Relaxed structures: amorphous C76H24 at 2.352 g/cm³

A learned potential made each cell by melting and quenching, and DFT then relaxed it at 0 K.

A cell of the glass, at a fixed density (C89H28), relaxed in r2SCAN+rVV10:
117
Lattice="9.184 0 0 0 9.184 0 0 0 9.184" pbc="T T T"
C 0.691 7.519 0.071
C 0.763 8.882 0.195
C 6.845 8.435 0.316
C 8.921 0.622 0.385
C 2.113 6.931 0.354
C 2.103 0.224 0.574
C 7.601 0.414 0.605
H 2.967 2.1 0.573
C 0.139 2.033 0.686
C 3.029 8.129 0.676
C 5.492 8.578 0.683
C 6.941 1.701 0.958
C 8.026 2.817 0.968
H 7.888 4.916 1.089
H 4.849 5.98 1.423
C 4.48 4.981 1.571
C 5.135 0.32 1.687
C 5.679 1.621 1.685
C 3.107 4.783 1.725
C 2.239 6.013 1.734
C 8.186 4.137 1.799
C 1.926 0.983 1.928
C 1.019 1.983 1.889
C 5.334 4.027 2.02
C 4.898 2.653 2.088
C 0.428 4.361 2.089
C 0.87 5.711 2.124
C 3.336 8.038 2.149
C 1.299 3.336 2.316
C 2.684 3.622 2.333
H 7.216 6.712 2.285
C 0.155 6.831 2.351
H 0.675 7.78 2.351
C 4.108 0.002 2.719
C 2.862 6.953 2.731
H 5.143 6.681 2.847
C 3.048 1.118 2.891
C 3.626 2.555 2.853
C 8.048 6.826 2.993
C 6.155 4.505 3.099
C 7.464 4.56 3.083
H 7.505 1.273 3.233
H 7.33 8.8 3.215
H 8.731 2.51 3.449
C 7.817 8.048 3.824
H 2.62 0.96 3.883
C 8.205 1.702 3.931
H 6.067 2.648 3.9
C 8.086 5.631 3.945
C 4.907 6.523 3.885
C 5.055 9.02 3.962
C 3.347 6.601 4.108
H 9.103 5.364 4.192
C 4.017 2.912 4.303
C 5.415 5.145 4.301
C 9.153 0.742 4.526
C 9.036 8.603 4.451
C 5.346 2.301 4.63
C 5.428 7.689 4.636
H 7.642 2.164 4.736
C 3.025 5.274 4.703
H 0.939 6.856 4.718
C 5.492 0.856 4.766
C 4.22 4.369 4.769
C 6.906 7.627 5.004
C 0.986 1.305 5.339
H 9.099 3.202 5.339
C 1.928 4.84 5.331
C 7.396 6.174 5.253
C 3.202 7.602 5.278
C 0.697 7.726 5.311
C 6.403 5.151 5.4
C 0.856 2.709 5.494
H 1.017 5.377 5.518
C 3.245 2.729 5.639
C 1.956 3.454 5.598
C 4.42 7.857 5.744
C 2.045 0.614 5.934
C 6.362 0.617 5.93
C 1.997 8.256 5.915
C 5.661 2.916 5.996
C 6.675 3.997 6.024
H 8.105 6.129 6.076
H 0.089 7.382 6.149
C 7.059 8.667 6.096
C 4.354 3.686 6.186
C 3.081 1.469 6.424
H 4.604 8.508 6.576
C 6.225 1.786 6.871
H 7.747 8.538 6.922
C 7.666 3.742 7.024
H 2.028 7.932 6.971
C 3.965 4.346 7.489
H 5.554 1.433 7.645
H 8.271 1.719 7.553
C 7.408 2.378 7.631
C 8.42 4.613 7.643
H 0.745 2.024 7.778
C 3.337 1.865 7.861
C 3.121 3.403 8.028
H 6.44 5.421 7.973
C 3.799 5.701 8.038
H 4.338 1.658 8.242
H 4.257 8.7 8.217
C 9.173 5.441 8.348
C 1.413 5.025 8.388
C 6.198 6.387 8.385
C 4.831 6.665 8.434
C 1.812 3.699 8.463
C 2.488 5.963 8.477
C 1.15 2.373 8.731
C 8.706 6.754 8.861
C 7.31 7.199 8.865
C 2.424 1.53 8.998
C 7.046 2.728 9.038
H 6.228 3.447 9.099
C 4.376 7.998 9.058

A cell of the glass, at a fixed density (C89H28), relaxed in r2SCAN+rVV10:
117
Lattice="9.184 0 0 0 9.184 0 0 0 9.184" pbc="T T T"
H 3.136 0.177 0.046
C 1.213 2.311 0.047
C 4.44 3.997 0.216
C 8.534 7.048 0.213
C 8.232 1.21 0.512
C 0.619 4.845 0.46
C 5.498 6.103 0.525
C 5.665 7.596 0.606
H 7.784 2.194 0.691
C 3.323 6.838 0.843
C 5.155 0.82 0.892
C 0.491 1.261 0.884
C 2.389 2.756 0.864
C 1.266 9.022 0.939
C 4.096 5.545 0.957
H 7.677 0.473 1.093
C 0.22 7.947 1.123
C 6.657 5.422 1.248
C 7.803 6.194 1.321
C 5.154 3.393 1.47
C 5.216 8.627 1.467
C 5.373 1.897 1.71
H 3.057 0.561 1.873
H 0.535 1.605 1.914
C 6.398 4.179 1.915
C 0.65 4.871 1.949
C 2.97 7.527 2.147
C 2.339 8.964 2.072
C 2.718 2.901 2.168
H 0.307 3.9 2.289
C 0.415 7.235 2.337
C 4.003 3.629 2.446
C 3.683 5.092 2.351
C 8.802 5.973 2.413
C 2.027 5.289 2.713
C 1.857 6.779 2.676
C 5.016 8.402 2.837
C 5.865 1.57 3.018
H 5.504 5.809 3.138
C 6.911 3.765 3.198
H 0.888 0.615 3.335
H 0.885 2.602 3.346
C 4.033 7.361 3.337
H 4.384 3.342 3.404
C 4.453 5.87 3.397
C 1.733 9.136 3.436
C 1.914 2.896 3.485
C 5.725 0.207 3.63
C 1.143 7.733 3.567
H 8.853 1.615 3.718
C 6.593 2.461 3.751
C 8.142 5.924 3.811
H 7.43 6.781 3.778
H 6.753 9.011 3.814
C 2.096 4.365 3.894
C 7.383 4.695 4.136
C 2.681 0.608 4.459
C 2.695 2.068 4.488
H 5.315 0.309 4.634
C 8.568 1.539 4.76
C 3.1 4.372 4.81
C 1.016 7.016 4.793
C 4.328 5.278 4.858
C 7.281 1.888 4.97
C 9.073 6.188 4.979
C 3.503 7.537 4.973
C 3.455 3.011 5.18
C 3.457 9.001 5.245
C 5.369 4.27 5.36
C 6.778 4.709 5.447
H 5.549 6.925 5.375
H 0.3 3.723 5.458
C 2.146 6.962 5.492
C 4.813 3.052 5.644
H 0.699 0.107 5.719
C 4.542 6.598 5.667
C 0.341 1.122 5.763
H 4.051 0.232 6.049
C 6.588 1.419 6.161
C 8.769 5.816 6.232
H 8.519 8.111 6.18
C 0.551 3.369 6.446
H 2.504 5.168 6.447
C 7.41 5.427 6.445
C 5.347 1.984 6.453
C 0.845 2.013 6.657
C 2.089 6.151 6.777
H 2.26 9.032 6.875
C 6.948 0.248 6.955
C 7.813 8.334 6.95
C 4.512 6.646 7.231
C 0.638 5.705 7.322
H 4.535 4.112 7.359
H 4.885 7.658 7.431
C 0.663 4.194 7.487
C 4.547 1.729 7.608
H 0.681 9.019 7.634
C 3.107 6.665 7.687
C 1.719 0.16 7.761
C 1.77 1.678 7.84
C 6.972 5.937 7.753
C 3.222 2.307 7.938
C 6.177 0.128 8.149
H 6.098 3.7 8.051
C 5.53 5.771 8.144
C 7.521 7.392 8.13
C 5.205 4.319 8.17
H 7.481 5.258 8.452
C 5.183 0.96 8.608
H 8.145 0.991 8.639
C 0.453 6.103 8.822
C 6.438 8.111 8.786
C 0.71 3.742 8.856
C 2.848 7.379 8.899
H 1.371 6.655 9.024
C 2.258 8.763 8.97
C 3.346 3.085 9.066

A cell of the glass, at a fixed density (C89H28), relaxed in r2SCAN+rVV10:
117
Lattice="9.184 0 0 0 9.184 0 0 0 9.184" pbc="T T T"
H 5.93 0.39 0.094
C 8.412 1.822 0.132
C 1.963 8.214 0.148
H 8.296 8.473 0.209
C 4.344 8.188 0.366
C 5.811 8.58 0.539
C 0.394 0.908 0.556
H 8.12 6.406 0.552
C 1.795 2.941 0.832
C 3.18 8.809 0.756
H 3.74 5.107 0.93
C 1.316 5.402 0.854
C 6.058 2.534 0.97
C 7.509 2.412 1.12
C 6.225 5.732 1.128
C 8.84 8.822 1.09
C 3.996 1.72 1.301
C 0.981 7.916 1.261
C 1.129 4.08 1.379
C 7.529 6.072 1.373
C 1.52 1.56 1.517
C 2.909 0.814 1.631
C 0.931 6.51 1.627
C 4.023 4.833 1.938
C 6.447 8.621 1.929
C 5.084 2.086 2.006
H 3.806 3.781 2.065
C 5.444 5.173 2.128
H 1.375 8.415 2.118
C 7.778 8.908 2.211
C 7.808 2.716 2.402
C 8.042 6.089 2.637
H 2.996 0.534 2.685
C 0.781 3.832 2.719
C 0.183 6.435 2.834
C 0.76 1.499 2.855
C 3.306 5.641 2.91
H 5.339 7.209 2.911
H 4.557 8.714 2.932
H 7.007 3.141 2.969
H 3.629 6.67 2.96
C 9.063 2.701 3.101
C 5.556 8.285 3.062
C 6.007 5.06 3.415
H 2.149 8.393 3.429
C 5.108 2.01 3.502
C 8.154 0.043 3.576
C 0.405 0.391 3.607
C 7.2 5.735 3.691
H 4.441 1.194 3.752
H 6.092 1.736 3.874
C 1.385 4.277 3.89
C 2.4 5.295 3.855
H 3.521 3.376 4.008
C 0.661 7.015 4.105
C 1.268 8.468 4.071
C 4.523 3.182 4.383
C 6.036 8.493 4.442
C 5.422 4.351 4.472
C 8.78 2.955 4.596
C 1.969 6.379 4.602
H 7.776 3.364 4.732
C 7.281 9.03 4.706
C 0.659 3.885 5.017
C 7.714 5.892 4.962
H 4.608 6.237 5.026
H 8.783 2.041 5.186
C 8.85 6.712 5.166
C 2.815 7.285 5.204
C 4.156 7.167 5.31
C 2.002 8.49 5.445
C 5.055 8.279 5.591
C 2.87 0.468 5.651
C 5.892 4.574 5.746
C 4.278 0.359 5.796
C 2.227 1.674 5.903
C 7.434 0.46 6.04
H 1.16 1.644 6.026
C 4.36 2.808 5.979
C 7.05 5.292 6.005
C 5.023 1.472 6.082
C 2.893 2.811 6.243
C 6.405 1.384 6.397
C 0.917 4.204 6.398
C 0.041 7.036 6.406
H 5.683 8.085 6.484
H 3.643 5.477 6.583
C 1.07 8.073 6.615
C 5.081 3.899 6.791
C 2.144 3.858 6.882
C 8.458 0.601 7.082
C 7.715 5.18 7.274
H 1.811 7.599 7.274
C 6.861 2.25 7.405
C 9.144 4.722 7.375
C 4.104 4.949 7.413
C 0.431 9.134 7.396
C 8.791 6.237 7.524
C 6.045 3.388 7.854
C 7.998 1.679 7.996
C 2.771 4.4 8.171
H 2.005 0.995 8.273
H 3.938 1.422 8.333
H 0.097 4.272 8.348
C 6.857 4.586 8.341
C 4.755 5.931 8.317
H 8.974 6.649 8.5
C 1.225 0.299 8.594
C 2.556 6.941 8.681
C 3.962 7.039 8.727
C 2.094 5.603 8.861
C 5.898 5.554 8.936
C 5.368 2.806 9.021
C 3.995 2.229 9.084
C 2.791 3.156 9.076
H 7.509 4.238 9.134
H 6.387 7.923 9.061

A cell of the glass, at a fixed density (C89H28), relaxed in r2SCAN+rVV10:
117
Lattice="9.184 0 0 0 9.184 0 0 0 9.184" pbc="T T T"
C 4.841 2.259 0
C 4.446 0.918 0.261
C 8.717 0.898 0.343
C 1.585 3.196 0.321
C 1.624 6.633 0.264
H 2.514 3.745 0.391
C 5.243 7.65 0.37
C 7.285 0.569 0.527
H 6.938 3.456 0.768
C 5.078 4.492 0.878
C 3.836 7.466 0.902
H 6.799 1.424 0.998
C 4.472 3.213 0.963
C 8.569 4.786 1.035
C 1.479 2.107 1.125
C 3.501 0.671 1.218
C 0.271 1.3 1.38
H 3.791 6.547 1.443
H 8.218 8.045 1.434
C 7.666 3.778 1.501
C 1.316 6.182 1.638
C 6.125 7.702 1.703
C 7.322 8.646 1.658
C 3.54 8.588 1.814
C 2.698 1.728 1.948
C 3.62 2.89 2.017
C 5.089 5.315 1.986
C 0.066 5.553 1.977
C 6.134 6.303 2.263
H 7.078 5.818 2.43
C 7.599 3.06 2.735
C 9.037 1.084 2.838
C 4.031 5.117 2.791
C 3.327 3.912 2.875
H 0.545 3.108 3
C 1.949 6.493 2.973
C 7.722 0.167 3.086
H 1.894 7.587 3.087
C 5.686 7.285 3.241
C 3.7 8.528 3.152
C 2.282 1.092 3.262
C 8.864 2.536 3.339
H 8.503 7.428 3.289
C 8.983 5.567 3.432
C 1.074 0.571 3.614
C 6.551 2.4 3.55
C 3.359 6.105 3.59
H 4.285 1.304 3.829
C 4.243 7.315 3.768
C 6.707 1.02 3.886
C 1.01 5.897 3.933
C 3.481 0.586 3.975
C 8.005 8.114 3.976
C 2.664 3.909 4.067
H 5.545 4.189 4.057
H 8.855 2.544 4.426
C 5.647 3.162 4.352
C 6.706 7.436 4.419
H 2.111 3.094 4.496
C 8.075 5.226 4.557
C 1.006 8.831 4.749
C 2.944 5.196 4.801
H 4.299 7.468 4.836
C 6.038 0.521 5.042
C 7.025 6.045 5.028
C 1.528 5.343 5.086
C 9.002 8.182 5.107
C 3.249 0.184 5.372
H 4.899 5.307 5.399
C 6.054 8.357 5.428
C 4.984 2.732 5.494
C 8.666 4.316 5.586
C 2.116 8.599 5.621
C 3.967 5.013 5.843
H 8.007 1.514 5.944
C 0.829 4.46 5.931
C 5.326 1.391 6.066
C 3.995 3.568 6.181
C 7.658 3.591 6.317
C 6.548 5.758 6.347
C 8.927 7.429 6.29
C 4.016 0.695 6.538
H 7.972 7.088 6.624
C 5.428 7.892 6.59
H 1.951 1.284 6.701
H 3.807 5.643 6.719
C 7.662 2.16 6.756
C 6.711 4.442 6.825
C 2.017 7.814 6.843
C 2.915 3.069 6.863
C 2.889 1.631 7.131
C 1.665 3.982 7.154
C 5.877 6.696 7.189
C 0.805 7.123 7.188
C 6.354 1.624 7.356
H 2.166 4.916 7.44
C 4.388 8.649 7.413
H 8.859 0.057 7.549
H 8.397 2.022 7.524
H 0.761 1.385 7.842
C 3.085 7.847 7.767
H 7.088 8.741 7.811
C 5.95 4.029 7.947
H 8.196 5.01 8.099
H 2.788 1.435 8.197
C 5.734 2.664 8.205
H 9.135 3.045 8.206
C 0.281 0.537 8.301
C 6.548 0.328 8.354
C 0.747 3.735 8.404
C 0.681 6.348 8.446
C 5.624 6.439 8.568
H 1.08 9.05 8.595
C 5.167 8.99 8.726
C 9.049 5.06 8.758
C 5.561 5.035 8.863
C 2.825 7.335 9.036

A cell of the glass, at a fixed density (C93H30), relaxed in r2SCAN+rVV10:
123
Lattice="9.3216 0 0 0 9.3216 0 0 0 9.3216" pbc="T T T"
C 5.459 6.234 0.116
C 2.563 8.575 0.098
C 4.534 1.424 0.433
C 3.185 1.804 0.376
C 8.46 5.608 0.441
C 0.483 3.732 0.486
H 3.098 4.491 0.517
C 1.247 8.915 0.465
C 7.875 9.036 0.564
C 3.324 7.567 0.723
C 8.471 4.255 0.846
C 7.799 6.68 1.036
C 8.555 7.877 0.988
C 6.386 6.853 1.312
C 0.571 8.006 1.31
C 1.014 2.667 1.433
C 2.357 1.843 1.493
C 7.399 3.679 1.493
C 5.505 5.68 1.533
C 6.816 9.261 1.459
C 5.136 1.484 1.705
C 7.614 2.282 1.705
C 6.608 1.319 1.763
H 5.371 3.582 1.85
H 3.615 3.972 2.01
C 6.127 4.353 2.026
C 3.297 7.198 1.968
C 6.106 8.132 2.009
C 9.094 2.011 2.102
H 9.213 0.938 2.183
H 1.348 3.389 2.196
H 0.604 5.26 2.412
C 4.264 6.075 2.419
C 2.912 1.163 2.664
C 3.48 4.831 2.652
C 0.974 7.458 2.657
C 4.315 1.074 2.761
H 1.097 0.293 3.1
C 0.5 6.114 3.057
C 2.425 7.798 3.058
C 5.294 8.167 3.107
H 0.341 8.082 3.308
H 9.102 3.73 3.354
C 2.093 0.196 3.495
C 9.218 2.66 3.482
C 6.201 4.402 3.578
C 2.69 4.715 3.708
H 7.297 6.276 3.685
C 4.609 6.914 3.68
C 4.941 0.109 3.798
H 7.17 2.127 3.941
H 0.884 2.449 3.895
H 6.877 3.631 3.891
H 2.182 3.791 3.937
H 5.23 4.105 3.978
C 8.193 2.008 4.234
C 3.165 7.116 4.227
C 6.662 5.678 4.349
C 0.097 6.077 4.326
H 4.078 9.155 4.382
H 3.649 2.197 4.499
H 7.33 8.455 4.544
C 2.725 5.756 4.684
C 5.493 6.456 4.774
H 0.042 7.056 4.814
C 5.903 0.64 4.859
C 8.456 0.909 4.887
C 1.828 0.26 5.086
H 3.21 7.742 5.107
C 7.264 0.044 5.176
C 8.896 5.046 5.178
H 1.82 8.521 5.313
C 3.917 1.982 5.535
C 7.504 5.16 5.461
C 5.363 1.596 5.611
C 0.371 0.608 5.686
H 4.48 3.989 5.768
C 0.053 4.007 5.942
H 3.741 9.263 5.938
C 3.034 0.771 5.989
C 2.613 5.376 5.983
C 5.321 6.888 6.039
C 1.23 3.256 6.229
C 2.439 3.897 6.226
H 5.968 2.097 6.348
C 3.794 3.295 6.264
C 7.154 4.307 6.544
C 9.081 8.773 6.51
H 7.312 6.509 6.609
C 7.669 8.888 6.562
C 8.285 3.488 6.68
C 4.138 7.245 6.738
C 0.64 1.891 6.808
H 1.602 7.742 6.903
C 3.156 6.247 6.981
C 6.4 6.856 7.124
C 0.549 7.787 7.126
C 8.634 2.34 7.322
H 4.205 3.221 7.269
C 6.646 8.319 7.45
C 2.721 0.738 7.468
C 6.396 4.502 7.756
C 1.354 1.241 7.948
H 2.612 2.934 7.973
C 9.286 6.888 7.984
C 4.332 8.076 7.99
C 5.562 8.982 8.061
C 7.847 1.606 8.198
C 6.119 5.797 8.173
H 8.279 7.219 8.176
C 3.137 8.916 8.242
C 2.584 1.947 8.377
C 6.464 1.993 8.423
C 3.205 5.963 8.358
C 6.026 3.317 8.493
C 5.475 0.967 8.669
C 0.22 5.819 8.835
C 0.565 0.443 8.888
C 8.501 0.627 9.014
H 5.095 3.447 9.039
C 2.553 4.962 9.034
C 4.173 6.924 9.047
C 1.156 4.729 9.064

A cell of the glass, at a fixed density (C90H28), relaxed in r2SCAN+rVV10:
118
Lattice="9.2174 0 0 0 9.2174 0 0 0 9.2174" pbc="T T T"
C 4.172 1.946 0.01
C 4.269 7.656 0.088
C 5.531 2.096 0.245
H 7.668 2.807 0.168
H 2.332 0.197 0.429
C 9.151 4.612 0.438
C 3.004 6.86 0.358
C 8.337 8.834 0.423
H 4.338 4.563 0.555
C 7.385 0.587 0.777
C 3.337 2.705 0.851
H 2.6 4.58 0.853
C 8.299 2.574 1.008
H 5.834 2.858 0.952
C 1.87 0.83 1.172
C 0.166 3.353 1.159
C 3.545 4.124 1.163
C 6.807 6.537 1.157
C 0.105 5.686 1.279
H 5.463 8.928 1.327
C 2.245 2.146 1.43
C 4.82 8.048 1.449
C 2.374 6.719 1.644
C 9.196 8.605 1.589
C 7.808 1.502 1.827
C 0.832 0.461 1.942
C 8.135 6.361 1.916
C 1.351 5.829 2.019
C 5.806 7.034 1.963
H 5.223 1.483 2.103
H 5.811 4.356 2.053
C 1.155 2.872 2.213
C 8.619 7.725 2.431
C 3.807 8.395 2.516
C 3.813 4.413 2.612
C 2.769 7.511 2.778
C 0.526 1.581 2.92
C 5.109 4.435 2.876
C 4.993 1.27 3.125
C 8.29 1.42 3.118
H 8.249 4.563 3.239
H 7.175 3.147 3.329
C 7.947 5.605 3.304
C 4.116 0.2 3.421
C 1.442 3.792 3.433
C 1.491 5.278 3.398
C 5.763 6.892 3.438
C 2.809 4.537 3.678
H 4.719 6.71 3.722
C 8.479 7.771 3.8
H 5.95 7.867 3.884
C 2.046 7.483 4.038
C 5.61 1.947 4.148
C 6.627 5.822 4.068
C 1.155 1.635 4.237
H 2.24 1.592 4.164
C 6.525 3.177 4.204
C 5.753 4.508 4.18
C 7.847 0.837 4.383
C 8.664 6.439 4.358
C 1.057 6.288 4.465
C 0.886 3.052 4.555
C 7.838 8.689 4.616
C 3.483 0.139 4.702
H 0.824 0.872 4.918
C 2.491 8.376 4.985
C 3.306 4.57 5.148
C 5.269 1.484 5.435
C 7.356 3.069 5.417
C 4.835 4.478 5.406
C 7.355 6.423 5.401
C 7.088 7.955 5.643
C 4.005 0.98 5.693
C 7.7 1.635 5.699
C 1.141 3.339 5.838
H 4.956 3.454 5.809
C 1.245 6.02 5.966
H 0.051 7.75 6.047
C 2.492 3.772 6.128
C 2.588 5.386 6.234
C 6.379 1.081 6.324
C 7.6 4.041 6.33
H 0.46 5.324 6.253
C 2.03 8.341 6.381
C 6.244 8.698 6.45
C 5.44 5.322 6.475
H 0.224 0.665 6.58
C 6.949 5.399 6.572
C 0.893 7.397 6.633
H 1.79 0.126 6.733
C 8.806 1.516 6.776
C 3.527 1.499 6.995
C 0.394 2.799 7.02
H 2.875 8.048 7
C 2.779 2.71 7.081
H 6.309 1.547 7.294
C 8.567 3.819 7.355
C 3.293 5.86 7.368
C 4.696 5.95 7.401
C 5.328 8.196 7.47
H 7.775 8.404 7.639
H 8.326 1.317 7.733
C 1.568 2.648 7.975
C 7.351 5.632 8.069
C 0.473 7.656 8.05
C 3.843 0.904 8.204
C 4.346 8.786 8.243
C 5.321 6.912 8.344
H 6.115 0.347 8.44
C 8.396 4.685 8.422
C 8.531 8.264 8.38
H 1.491 1.712 8.507
C 2.572 6.081 8.529
H 1.6 5.611 8.586
H 1.578 3.47 8.68
H 1.218 7.685 8.824
C 6.595 6.374 8.942
C 6.372 1.036 9.187
